Relaxed structures: Cmcm Hf3AlN(001) on Pa-3 CuS2(100)

7 cells of Hf3AlN(001) on 4 of CuS2(100), with [010] along [010]; the film is strained by +1.7% and −0.1% in the plane and −0.2% along its normal. The learned potential PET-MAD placed the film on the substrate, for up to three pairs of terminations. DFT then relaxed up to 6 Å on each side of the interface, with the rest of the substrate held and the rest of the film rigid, and the same atoms of each slab alone.

The interface (21 Al, 32 Cu, 63 Hf, 21 N and 64 S atoms), relaxed in r2SCAN+rVV10:
201
Lattice="-11.5214 0 0 -5.7607 -11.5214 0 0 0 38.4" pbc="T T F"
S -12.137 -10.789 7.363
S -6.376 -10.789 7.363
S -13.789 -7.908 7.365
S -8.028 -7.908 7.365
S -12.137 -5.029 7.363
S -6.376 -5.029 7.363
S -8.028 -2.148 7.365
S -2.267 -2.148 7.365
Cu -14.299 -11.454 8.158
Cu -8.539 -11.454 8.158
Cu -11.633 -8.575 8.157
Cu -5.872 -8.575 8.157
Cu -14.299 -5.694 8.158
Cu -8.539 -5.694 8.158
Cu -11.633 -2.814 8.157
Cu -5.872 -2.814 8.157
S -15.001 -9.153 8.43
S -9.241 -9.153 8.43
S -10.926 -6.273 8.431
S -5.165 -6.273 8.431
S -9.241 -3.392 8.43
S -3.48 -3.392 8.43
S -10.926 -0.512 8.431
S -5.165 -0.512 8.431
S -12.126 -9.248 10.338
S -6.365 -9.248 10.338
S -13.798 -6.366 10.338
S -8.037 -6.366 10.338
S -12.126 -3.487 10.338
S -6.365 -3.487 10.338
S -8.037 -0.606 10.338
S -2.277 -0.606 10.338
Cu -14.43 -8.646 10.839
Cu -8.669 -8.646 10.839
Cu -11.496 -5.764 10.839
Cu -5.736 -5.764 10.839
Cu -8.669 -2.885 10.839
Cu -2.908 -2.885 10.839
Cu -11.496 -0.004 10.839
Cu -5.736 -0.004 10.839
S -14.989 -10.931 11.463
S -9.229 -10.931 11.463
S -10.933 -8.052 11.462
S -5.172 -8.052 11.462
S -9.229 -5.17 11.463
S -3.468 -5.17 11.463
S -10.933 -2.291 11.462
S -5.172 -2.291 11.462
S -13.825 -8.195 13.112
S -12.101 -5.164 13.141
S -12.032 -10.945 13.181
S -8.115 -2.351 13.186
S -6.416 -10.926 13.348
S -2.268 -2.244 13.33
S -8.063 -8.021 13.438
S -6.433 -5.109 13.376
Cu -11.482 -8.669 13.616
Cu -2.925 -5.819 13.591
Cu -8.671 -11.487 13.668
Cu -5.796 -8.662 13.702
Cu -8.735 -5.747 13.691
Cu -5.718 -2.862 13.688
Cu -11.513 -2.808 13.711
Cu -8.602 -0.069 13.748
S -15.057 -9.341 14.282
S -10.948 -6.422 14.27
S -5.193 -6.415 14.306
S -5.072 -0.661 14.3
S -9.334 -3.529 14.387
S -9.297 -9.312 14.51
S -3.436 -3.392 14.583
S -11.018 -0.573 14.576
S -14.191 -6.392 15.743
S -8.122 -0.614 15.928
Cu -12.068 -6.136 16.218
Cu -14.376 -8.582 16.31
Cu -8.543 -2.735 16.333
Cu -5.929 -0.338 16.332
Cu -2.244 -2.785 16.371
Cu -8.444 -9.343 16.533
Cu -4.655 -5.939 16.53
Cu -5.625 -11.167 16.653
S -6.292 -8.991 16.74
S -12.546 -9.839 16.975
S -12.086 -4.116 16.973
S -6.623 -3.599 17.07
S -11.512 -8.009 17.194
S -6.708 -5.679 17.221
S -1.484 -0.983 17.515
S -4.492 -1.152 17.908
S -15.432 -11.021 18.339
S -3.834 -4.338 18.344
S -15.306 -7.731 18.389
S -9.62 -6.056 18.38
S -9.669 -2.674 18.355
S -9.524 -9.615 18.462
Hf -5.62 -9.3 19.086
Hf -11.306 -4.412 19.238
Hf -11.405 -10.976 19.352
Hf -5.521 -2.792 19.415
Hf -11.285 -1.087 19.369
Hf -5.432 -6.024 19.453
Hf -11.147 -7.697 19.586
Hf -2.618 -1.028 19.813
N -6.822 -7.692 20.04
N -12.65 -2.776 20.05
N -6.955 -1.111 20.031
N -6.845 -10.899 20.052
N -12.639 -9.295 20.09
N -12.594 -6.049 20.062
N -6.86 -4.408 20.102
Hf -14.12 -10.941 20.39
Hf -14.024 -7.677 20.435
Hf -8.264 -6.051 20.366
Hf -2.537 -4.402 20.373
Hf -8.306 -2.778 20.362
Hf -8.281 -9.291 20.467
Al -3.996 -2.628 22.03
Al -9.767 -11.091 22.054
Al -4.036 -6.041 22.134
Al -9.808 -4.367 22.13
Hf -12.146 -2.699 22.149
Al -9.82 -1.12 22.125
Hf -6.359 -11.017 22.162
Hf -12.045 -9.374 22.218
Al -15.575 -9.333 22.157
Al -9.796 -7.653 22.166
Hf -6.298 -7.668 22.205
Hf -12.072 -6.026 22.215
Hf -6.282 -4.369 22.209
Hf -6.366 -1.086 22.176
Hf -8.356 -9.339 23.94
Hf -2.601 -4.369 23.933
Hf -14.123 -10.978 23.956
Hf -14.114 -7.685 23.967
Hf -8.345 -6.025 23.97
Hf -8.351 -2.742 23.963
Hf -2.585 -1.102 23.999
N -6.875 -10.973 24.361
N -12.636 -9.327 24.361
N -6.875 -7.681 24.361
N -12.636 -6.035 24.361
N -6.875 -4.389 24.361
N -12.636 -2.744 24.361
N -6.875 -1.098 24.361
Hf -11.164 -10.972 24.732
Hf -5.403 -9.326 24.732
Hf -11.164 -7.68 24.732
Hf -5.403 -6.034 24.732
Hf -11.164 -4.388 24.732
Hf -5.403 -2.743 24.732
Hf -11.164 -1.097 24.732
Al -15.451 -10.971 26.548
Al -9.691 -9.325 26.548
Al -3.93 -7.679 26.548
Al -9.691 -6.034 26.548
Al -3.93 -4.388 26.548
Al -9.691 -2.742 26.548
Al -3.93 -1.096 26.548
Hf -7.349 -10.97 26.561
Hf -13.11 -9.324 26.561
Hf -7.349 -7.678 26.561
Hf -13.11 -6.032 26.561
Hf -7.349 -4.386 26.561
Hf -1.589 -2.741 26.561
Hf -7.349 -1.095 26.561
Hf -11.152 -10.97 28.383
Hf -5.391 -9.325 28.383
Hf -11.152 -7.679 28.383
Hf -5.391 -6.033 28.383
Hf -11.152 -4.387 28.383
Hf -5.391 -2.741 28.383
Hf -11.152 -1.095 28.383
N -6.857 -10.97 28.722
N -12.618 -9.324 28.722
N -6.857 -7.678 28.722
N -12.618 -6.032 28.722
N -6.857 -4.386 28.722
N -12.618 -2.74 28.722
N -6.857 -1.094 28.722
Hf -14.111 -10.97 29.127
Hf -8.35 -9.324 29.127
Hf -14.111 -7.678 29.127
Hf -8.35 -6.033 29.127
Hf -2.589 -4.387 29.127
Hf -8.35 -2.741 29.127
Hf -2.589 -1.095 29.127
Hf -6.375 -10.973 30.846
Hf -12.136 -9.327 30.846
Hf -6.375 -7.681 30.846
Hf -12.136 -6.035 30.846
Hf -6.375 -4.389 30.846
Hf -12.136 -2.743 30.846
Hf -6.375 -1.097 30.846
Al -9.735 -10.973 31.062
Al -15.496 -9.328 31.062
Al -9.735 -7.682 31.062
Al -3.975 -6.036 31.062
Al -9.735 -4.39 31.062
Al -3.975 -2.744 31.062
Al -9.735 -1.098 31.062

The strained slab of Cmcm Hf3AlN(001) alone (21 Al, 63 Hf and 21 N atoms), relaxed in r2SCAN+rVV10:
105
Lattice="-11.5214 0 0 -5.7607 -11.5214 0 0 0 25.6" pbc="T T F"
Hf -11.12 -10.992 7.106
Hf -5.36 -9.346 7.106
Hf -11.12 -7.7 7.106
Hf -5.359 -6.054 7.106
Hf -11.12 -4.408 7.106
Hf -5.359 -2.763 7.106
Hf -11.12 -1.116 7.106
N -6.809 -10.99 7.276
N -12.57 -9.344 7.275
N -6.809 -7.698 7.276
N -12.57 -6.052 7.275
N -6.809 -4.407 7.275
N -12.569 -2.761 7.275
N -6.809 -1.115 7.275
Hf -14.047 -10.989 7.737
Hf -8.286 -9.343 7.737
Hf -14.047 -7.697 7.737
Hf -8.286 -6.051 7.737
Hf -2.526 -4.405 7.737
Hf -8.286 -2.759 7.737
Hf -2.526 -1.113 7.737
Al -9.758 -10.991 9.566
Hf -6.352 -10.991 9.59
Al -15.518 -9.345 9.566
Hf -12.113 -9.345 9.59
Al -9.758 -7.698 9.566
Hf -6.352 -7.699 9.59
Hf -12.113 -6.053 9.59
Al -3.997 -6.052 9.566
Al -9.758 -4.407 9.566
Hf -6.352 -4.407 9.59
Hf -12.113 -2.761 9.59
Al -3.997 -2.761 9.566
Al -9.758 -1.115 9.566
Hf -6.352 -1.116 9.59
Hf -14.102 -10.99 11.417
Hf -8.341 -9.344 11.417
Hf -14.102 -7.698 11.417
Hf -8.341 -6.052 11.417
Hf -2.581 -4.406 11.417
Hf -8.341 -2.761 11.417
Hf -2.581 -1.115 11.417
N -6.866 -10.988 11.786
N -12.626 -9.342 11.786
N -6.866 -7.696 11.786
N -12.626 -6.05 11.786
N -6.866 -4.404 11.786
N -12.626 -2.759 11.786
N -6.866 -1.113 11.786
Hf -11.154 -10.987 12.157
Hf -5.394 -9.341 12.157
Hf -11.154 -7.695 12.157
Hf -5.393 -6.049 12.157
Hf -11.154 -4.403 12.157
Hf -5.394 -2.757 12.157
Hf -11.154 -1.112 12.157
Al -15.442 -10.986 13.973
Hf -7.34 -10.985 13.986
Hf -13.1 -9.339 13.986
Al -9.681 -9.34 13.973
Hf -7.34 -7.693 13.986
Al -3.921 -7.694 13.973
Hf -13.1 -6.047 13.986
Al -9.681 -6.048 13.973
Hf -7.34 -4.401 13.986
Al -3.921 -4.403 13.973
Al -9.681 -2.757 13.973
Hf -1.579 -2.756 13.986
Hf -7.34 -1.11 13.986
Al -3.921 -1.111 13.973
Hf -11.142 -10.985 15.808
Hf -5.382 -9.339 15.808
Hf -11.142 -7.693 15.808
Hf -5.382 -6.048 15.808
Hf -11.142 -4.402 15.808
Hf -5.382 -2.756 15.808
Hf -11.142 -1.11 15.808
N -6.848 -10.985 16.147
N -12.608 -9.339 16.147
N -6.848 -7.693 16.147
N -12.608 -6.047 16.147
N -6.848 -4.401 16.147
N -12.608 -2.755 16.147
N -6.848 -1.109 16.147
Hf -14.101 -10.985 16.552
Hf -8.34 -9.339 16.552
Hf -14.101 -7.693 16.552
Hf -8.34 -6.048 16.552
Hf -2.58 -4.402 16.552
Hf -8.34 -2.756 16.552
Hf -2.58 -1.11 16.552
Hf -6.366 -10.988 18.271
Hf -12.127 -9.341 18.271
Hf -6.366 -7.696 18.271
Hf -12.127 -6.05 18.271
Hf -6.366 -4.404 18.271
Hf -12.127 -2.758 18.271
Hf -6.366 -1.112 18.271
Al -9.726 -10.988 18.487
Al -15.487 -9.342 18.487
Al -9.726 -7.697 18.487
Al -3.965 -6.051 18.487
Al -9.726 -4.405 18.487
Al -3.965 -2.759 18.487
Al -9.726 -1.113 18.487

The interface (21 Al, 32 Cu, 63 Hf, 21 N and 64 S atoms), relaxed in r2SCAN+rVV10:
201
Lattice="-11.5214 0 0 -5.7607 -11.5214 0 0 0 38.4" pbc="T T F"
S -12.137 -10.789 7.555
S -6.376 -10.789 7.555
S -13.789 -7.908 7.557
S -8.028 -7.908 7.557
S -12.137 -5.029 7.555
S -6.376 -5.029 7.555
S -8.028 -2.148 7.557
S -2.267 -2.148 7.557
Cu -11.633 -8.575 8.349
Cu -5.872 -8.575 8.349
Cu -11.633 -2.814 8.349
Cu -5.872 -2.814 8.349
Cu -14.299 -11.454 8.35
Cu -8.539 -11.454 8.35
Cu -14.299 -5.694 8.35
Cu -8.539 -5.694 8.35
S -15.001 -9.153 8.622
S -9.241 -9.153 8.622
S -10.926 -6.273 8.623
S -5.165 -6.273 8.623
S -9.241 -3.392 8.622
S -3.48 -3.392 8.622
S -10.926 -0.512 8.623
S -5.165 -0.512 8.623
S -12.126 -9.248 10.53
S -6.365 -9.248 10.53
S -13.798 -6.366 10.531
S -8.037 -6.366 10.531
S -12.126 -3.487 10.53
S -6.365 -3.487 10.53
S -8.037 -0.606 10.531
S -2.277 -0.606 10.531
Cu -14.43 -8.646 11.032
Cu -8.669 -8.646 11.032
Cu -11.496 -5.764 11.031
Cu -5.736 -5.764 11.031
Cu -8.669 -2.885 11.032
Cu -2.908 -2.885 11.032
Cu -11.496 -0.004 11.031
Cu -5.736 -0.004 11.031
S -14.989 -10.931 11.655
S -9.229 -10.931 11.655
S -10.933 -8.052 11.654
S -5.172 -8.052 11.654
S -9.229 -5.17 11.655
S -3.468 -5.17 11.655
S -10.933 -2.291 11.654
S -5.172 -2.291 11.654
S -8.107 -8.117 13.306
S -8.066 -2.342 13.315
S -12.091 -10.871 13.387
S -6.379 -10.884 13.438
S -6.403 -5.152 13.401
S -2.368 -2.258 13.391
S -13.884 -7.909 13.572
Cu -11.601 -8.583 13.821
Cu -2.949 -0.003 13.831
Cu -14.377 -11.406 13.948
Cu -5.786 -8.587 13.91
Cu -3.102 -5.678 13.896
Cu -11.476 -2.813 13.887
Cu -5.788 -2.838 13.861
Cu -8.687 -5.786 13.972
S -12.382 -4.942 14.25
S -9.255 -9.337 14.519
S -3.572 -3.453 14.54
S -10.916 -0.618 14.49
S -10.999 -6.419 14.625
S -5.279 -6.354 14.62
S -9.249 -3.474 14.565
S -5.141 -0.55 14.589
S -15.074 -9.036 14.821
Cu -7.819 -8.762 16.146
Cu -12.922 -3.691 16.112
Cu -7.976 -2.426 16.137
S -8.45 -6.592 16.189
S -8.125 -0.238 16.158
Cu -11.729 -0.487 16.534
Cu -11.746 -11.4 16.551
Cu -6.409 -5.78 16.586
Cu -14.535 -8.158 16.839
Cu -10.642 -6.429 16.899
S -6.129 -9.849 16.99
S -6.364 -3.616 17.005
S -2.004 -1.672 17.003
S -12.947 -6.668 17.404
S -11.166 -4.237 17.578
S -3.386 -4.432 17.693
S -11.375 -9.466 17.794
S -5.263 -7.292 17.871
S -10.238 -1.284 18.082
S -5.336 -1.118 18.346
Al -3.454 -2.351 18.637
S -14.454 -9.608 18.74
S -8.523 -7.844 18.949
S -8.469 -4.61 18.94
S -8.448 -10.958 18.987
Hf -12.911 -4.706 19.295
Hf -6.536 -9.369 19.411
Hf -0.969 -1.204 19.407
Hf -12.658 -7.885 19.497
Al -10.241 -6.149 19.482
Al -10.274 -3.093 19.456
Hf -6.676 -2.891 19.478
Hf -12.571 -11.122 19.594
Al -10.159 -9.478 19.643
Hf -6.701 -6.229 19.594
Al -15.793 -11.262 19.679
Al -4.327 -4.683 19.718
Al -4.132 -7.543 19.752
Hf -8.683 -11.114 21.451
Hf -14.448 -9.494 21.474
Hf -8.698 -7.829 21.505
Hf -8.69 -4.521 21.462
Hf -2.896 -2.897 21.467
Hf -8.615 -1.303 21.497
Hf -14.37 -6.177 21.611
N -7.186 -9.497 21.715
N -12.942 -4.517 21.732
N -1.43 -1.237 21.67
N -12.943 -11.125 21.807
N -12.933 -7.854 21.793
N -7.182 -6.181 21.755
N -7.139 -2.946 21.757
Hf -11.446 -6.181 21.976
Hf -11.462 -2.903 21.981
Hf -5.707 -11.134 22.056
Hf -11.444 -9.495 22.076
Hf -5.714 -7.849 22.101
Hf -5.701 -4.542 22.121
Hf -5.714 -1.258 22.136
Hf -13.444 -11.147 23.991
Al -10.02 -11.143 23.994
Al -15.801 -9.499 23.985
Hf -7.672 -9.492 23.992
Hf -13.423 -7.854 23.994
Al -10.057 -7.812 23.983
Hf -7.673 -6.191 23.992
Al -4.275 -6.201 24.016
Hf -13.401 -4.519 23.992
Al -10.064 -4.547 23.959
Hf -7.68 -2.899 24
Al -4.253 -2.887 23.989
Al -10.062 -1.258 23.969
Hf -1.881 -1.26 23.964
Hf -5.721 -11.131 25.829
Hf -11.482 -9.485 25.829
Hf -5.721 -7.839 25.829
Hf -11.482 -6.193 25.829
Hf -5.721 -4.547 25.829
Hf -11.482 -2.901 25.829
Hf -5.721 -1.256 25.829
N -12.954 -11.132 26.196
N -7.193 -9.486 26.196
N -12.953 -7.84 26.196
N -7.193 -6.194 26.196
N -12.953 -4.548 26.196
N -7.193 -2.902 26.196
N -1.432 -1.256 26.196
Hf -8.667 -11.13 26.548
Hf -14.428 -9.484 26.548
Hf -8.667 -7.838 26.548
Hf -14.428 -6.192 26.548
Hf -8.667 -4.546 26.548
Hf -2.907 -2.9 26.548
Hf -8.667 -1.254 26.548
Al -15.862 -11.132 28.409
Hf -12.491 -11.13 28.393
Al -10.102 -9.486 28.409
Hf -6.73 -9.484 28.393
Hf -12.491 -7.838 28.393
Al -4.341 -7.84 28.409
Al -10.102 -6.194 28.409
Hf -6.73 -6.193 28.393
Hf -12.491 -4.547 28.393
Al -4.341 -4.548 28.409
Al -10.102 -2.902 28.409
Hf -6.73 -2.901 28.393
Al -4.341 -1.256 28.409
Hf -0.969 -1.255 28.393
Hf -8.643 -11.129 30.272
Hf -14.404 -9.483 30.272
Hf -8.643 -7.837 30.272
Hf -14.404 -6.191 30.272
Hf -8.643 -4.545 30.272
Hf -2.882 -2.9 30.272
Hf -8.643 -1.254 30.272
N -12.902 -11.13 30.714
N -7.141 -9.484 30.714
N -12.902 -7.838 30.714
N -7.142 -6.192 30.714
N -12.902 -4.546 30.714
N -7.141 -2.9 30.714
N -1.381 -1.254 30.714
Hf -5.705 -11.134 30.868
Hf -11.465 -9.489 30.868
Hf -5.705 -7.843 30.868
Hf -11.465 -6.197 30.868
Hf -5.705 -4.551 30.868
Hf -11.465 -2.905 30.868
Hf -5.705 -1.259 30.868

The strained slab of Cmcm Hf3AlN(001) alone (21 Al, 63 Hf and 21 N atoms), relaxed in r2SCAN+rVV10:
105
Lattice="-11.5214 0 0 -5.7607 -11.5214 0 0 0 25.6" pbc="T T F"
Al -15.857 -11.081 7.107
Al -10.097 -9.433 7.107
Al -4.336 -7.787 7.107
Al -10.097 -6.143 7.107
Al -4.336 -4.497 7.107
Al -10.097 -2.849 7.107
Al -4.336 -1.205 7.107
Hf -12.464 -11.079 7.327
Hf -6.703 -9.435 7.327
Hf -12.464 -7.787 7.327
Hf -6.704 -6.141 7.327
Hf -12.464 -4.497 7.327
Hf -6.703 -2.851 7.327
Hf -0.944 -1.203 7.327
Hf -8.682 -11.078 9.03
Hf -14.442 -9.432 9.03
Hf -8.681 -7.786 9.031
Hf -14.442 -6.14 9.031
Hf -8.682 -4.494 9.03
Hf -2.921 -2.849 9.031
Hf -8.681 -1.203 9.031
N -12.931 -11.081 9.435
N -7.17 -9.435 9.435
N -12.931 -7.789 9.435
N -7.17 -6.144 9.435
N -12.931 -4.498 9.435
N -7.17 -2.852 9.435
N -1.409 -1.206 9.435
Hf -5.703 -11.082 9.793
Hf -11.463 -9.435 9.793
Hf -5.702 -7.79 9.793
Hf -11.463 -6.144 9.793
Hf -5.703 -4.498 9.793
Hf -11.463 -2.852 9.793
Hf -5.703 -1.206 9.793
Hf -13.438 -11.08 11.615
Al -10.003 -11.081 11.615
Al -15.763 -9.435 11.615
Hf -7.677 -9.434 11.615
Hf -13.438 -7.789 11.615
Al -10.003 -7.789 11.615
Hf -7.677 -6.143 11.615
Al -4.242 -6.143 11.615
Hf -13.438 -4.497 11.615
Al -10.003 -4.497 11.614
Hf -7.677 -2.851 11.615
Al -4.242 -2.851 11.615
Al -10.002 -1.205 11.615
Hf -1.916 -1.205 11.615
Hf -5.707 -11.081 13.451
Hf -11.468 -9.435 13.451
Hf -5.707 -7.789 13.451
Hf -11.468 -6.143 13.451
Hf -5.707 -4.497 13.451
Hf -11.468 -2.851 13.451
Hf -5.707 -1.206 13.451
N -12.94 -11.082 13.818
N -7.179 -9.436 13.818
N -12.94 -7.79 13.818
N -7.179 -6.144 13.818
N -12.94 -4.498 13.818
N -7.179 -2.852 13.818
N -1.419 -1.206 13.818
Hf -8.654 -11.08 14.169
Hf -14.415 -9.434 14.169
Hf -8.654 -7.788 14.169
Hf -14.415 -6.142 14.169
Hf -8.654 -4.496 14.169
Hf -2.893 -2.85 14.169
Hf -8.654 -1.204 14.169
Al -15.849 -11.082 16.031
Hf -12.477 -11.08 16.015
Al -10.088 -9.436 16.031
Hf -6.717 -9.434 16.015
Hf -12.477 -7.788 16.015
Al -4.328 -7.79 16.031
Al -10.088 -6.144 16.031
Hf -6.717 -6.143 16.015
Hf -12.477 -4.497 16.015
Al -4.328 -4.498 16.031
Al -10.088 -2.852 16.031
Hf -6.717 -2.851 16.015
Al -4.328 -1.206 16.031
Hf -0.956 -1.205 16.015
Hf -8.63 -11.079 17.894
Hf -14.39 -9.433 17.894
Hf -8.63 -7.787 17.894
Hf -14.39 -6.141 17.894
Hf -8.63 -4.495 17.894
Hf -2.869 -2.849 17.894
Hf -8.63 -1.204 17.894
N -12.889 -11.08 18.336
N -7.128 -9.434 18.336
N -12.889 -7.788 18.336
N -7.128 -6.142 18.336
N -12.889 -4.496 18.336
N -7.128 -2.85 18.336
N -1.368 -1.204 18.336
Hf -5.691 -11.085 18.49
Hf -11.452 -9.439 18.49
Hf -5.691 -7.793 18.49
Hf -11.452 -6.147 18.49
Hf -5.691 -4.501 18.49
Hf -11.452 -2.855 18.49
Hf -5.691 -1.209 18.49
